Relaxed surfaces of AgTe4 (R-3m)

Miller indices refer to the conventional cell with roughly a = 4.3 Å, c = 26.9 Å. A slab's termination, or an adsorbate's site, needn't be the most stable one. Unless it was free, the lattice is the bulk crystal's, which may come from another functional.

A (0 1 -1 11) slab (6 Ag and 24 Te atoms), relaxed in r2SCAN+rVV10 with the first 10 atoms held:
30
Lattice="4.301 0 0 2.1505 16.2915 0 0 0 25.7141" pbc="T T F"
Te 4.301 2.622 11.261
Te 4.301 11.613 11.422
Ag 2.15 4.48 11.842
Te 2.15 13.639 12.261
Te 4.301 6.339 12.422
Te 4.301 15.791 13.292
Te 2.15 8.49 13.453
Ag 4.301 1.358 13.872
Te 4.301 10.517 14.292
Te 2.15 3.216 14.453
Te 4.303 9.107 7.331
Te 2.152 1.741 7.581
Ag 2.152 10.72 7.914
Te 4.303 3.77 8.117
Te 4.302 12.425 8.263
Te 2.153 5.627 9.223
Te 2.152 14.832 9.3
Ag 4.301 7.625 9.732
Te 2.152 0.537 10.244
Te 2.149 9.383 10.67
Te 2.152 12.746 15.045
Te 4.3 5.301 15.47
Ag 4.301 14.504 15.982
Te 2.149 7.297 16.415
Te 4.299 0.211 16.491
Te 4.3 9.705 17.451
Te 2.148 2.068 17.597
Ag 2.149 11.41 17.8
Te 4.299 4.097 18.134
Te 4.299 13.023 18.383

A (01-15) slab (5 Ag and 20 Te atoms), relaxed in r2SCAN+rVV10:
25
Lattice="4.301 0 0 2.1505 10.8363 0 0 0 26.9288" pbc="T T F"
Te 2.156 2.29 7.171
Te 4.314 8.395 7.246
Te 4.308 0.207 7.342
Te 4.31 4.615 7.533
Ag 2.161 6.551 7.489
Te 4.306 8.705 10.312
Te 4.304 0.126 10.412
Ag 4.304 4.417 10.4
Te 2.157 6.328 10.388
Te 2.155 2.496 10.685
Te 4.298 4.273 13.369
Te 4.301 8.804 13.378
Ag 2.15 2.301 13.464
Te 4.304 0.329 13.56
Te 2.151 6.634 13.551
Te 2.146 2.106 16.244
Ag 4.298 0.185 16.528
Te 4.298 4.476 16.516
Te 4.295 9.11 16.54
Te 2.145 6.733 16.617
Ag 4.29 8.888 19.44
Te 6.442 10.823 19.396
Te 4.294 4.395 19.587
Te 2.138 7.043 19.683
Te 2.145 2.312 19.758

A (01-18) slab (6 Ag and 24 Te atoms), relaxed in r2SCAN+rVV10 with the first 10 atoms held:
30
Lattice="4.301 0 0 0 13.3246 0 0 0 28.606" pbc="T T F"
Te 0 8.645 12.166
Te 2.15 10.776 12.686
Te 0 13.06 13.377
Ag 2.15 1.66 13.667
Te 0 3.585 13.958
Te 2.15 5.869 14.648
Te 0 8 15.169
Te 2.15 10.283 15.86
Ag 0 12.208 16.15
Te 2.15 0.809 16.44
Te 0 1.163 7.442
Te 2.15 3.261 7.682
Te 0 5.334 8.371
Ag 2.15 7.346 8.79
Te 0 9.291 8.755
Te 2.15 11.393 9.502
Te 0 0.224 10.157
Te 2.15 2.576 11.023
Ag 0 4.488 11.135
Te 2.15 6.407 11.504
Te 0 3.08 17.105
Te 2.15 5.27 17.609
Te 0 7.584 18.093
Ag 2.15 9.478 18.734
Te 0 11.49 18.944
Te 2.15 0.228 19.765
Te 0 2.313 20.04
Te 2.15 4.999 20.839
Ag 0 6.69 20.996
Te 2.15 8.345 21.354

A (01-12) slab (4 Ag and 16 Te atoms), relaxed in r2SCAN+rVV10 with the first 8 atoms held:
20
Lattice="4.301 0 0 0 9.2225 0 0 0 28.1016" pbc="T T F"
Te 0 2.069 11.496
Te 2.15 8.995 12.143
Ag 0 7.217 12.935
Te 2.15 5.438 13.727
Te 0 3.142 14.374
Te 2.15 1.066 15.083
Te 0 7.992 15.731
Ag 2.15 6.214 16.522
Te 0 4.943 7.546
Te 2.15 2.826 7.931
Te 0 0.643 8.07
Ag 2.15 8.389 9.337
Te 0 6.512 9.871
Te 2.15 4.108 11.023
Te 0 4.387 17.062
Te 2.15 2.194 18.056
Te 0 0.472 19.153
Te 2.15 7.156 19.352
Ag 0 5.533 19.945
Te 2.15 4.001 20.63
